Relaxed structures from a DFT study of these cases:
- bulk tetragonal (P4mm) BaTiO3; stress-free
- bulk CsCl-type RuAl; stress-free
- a shorted capacitor of tetragonal (P4mm) BaTiO3 (001) between Ru-ended RuAl(001) electrodes; 17 cation planes thick, ending in BaO, CsCl-type RuAl strained to fit the film, abrupt single-domain model

They can include metastable forms, forms that only their symmetry keeps from distorting, and reference structures, such as a clean host or a free molecule. Many lattices were held, and may come from another functional. Learned potentials proposed many of the starting structures, and made any amorphous part.

A periodic stack of film and electrode (6 Al, 9 Ba, 25 O, 8 Ru and 8 Ti atoms), relaxed in r2SCAN+rVV10 with its third lattice vector free:
56
Lattice="3.9652 0 0 0 3.9652 0 0 0 46.6854" pbc="T T T"
Ba 0 0 0.097
O 1.983 0 1.94
O 0 1.983 1.94
Ti 1.983 1.983 2.042
O 1.983 1.983 3.899
Ba 0 0 4.034
O 1.983 0 5.981
O 0 1.983 5.981
Ti 1.983 1.983 6.109
O 1.983 1.983 7.955
Ba 0 0 8.072
O 1.983 0 10.032
O 0 1.983 10.032
Ti 1.983 1.983 10.162
O 1.983 1.983 12.009
Ba 0 0 12.122
O 1.983 0 14.087
O 0 1.983 14.087
Ti 1.983 1.983 14.216
O 1.983 1.983 16.064
Ba 0 0 16.175
O 1.983 0 18.14
O 0 1.983 18.14
Ti 1.983 1.983 18.269
O 1.983 1.983 20.118
Ba 0 0 20.226
O 1.983 0 22.193
O 0 1.983 22.193
Ti 1.983 1.983 22.318
O 1.983 1.983 24.171
Ba 0 0 24.273
O 1.983 0 26.243
O 0 1.983 26.243
Ti 1.983 1.983 26.364
O 1.983 1.983 28.22
Ba 0 0 28.305
O 1.983 0 30.297
O 0 1.983 30.297
Ti 1.983 1.983 30.418
Ba 0 0 32.246
O 1.983 1.983 32.283
Ru 1.983 1.983 34.639
Ru 0 0 34.914
Al 1.983 0 36.351
Al 0 1.983 36.351
Ru 0 0 37.9
Ru 1.983 1.983 37.928
Al 1.983 0 39.49
Al 0 1.983 39.49
Ru 1.983 1.983 41.05
Ru 0 0 41.078
Al 1.983 0 42.637
Al 0 1.983 42.637
Ru 0 0 44.06
Ru 1.983 1.983 44.424
O 1.983 1.983 46.473
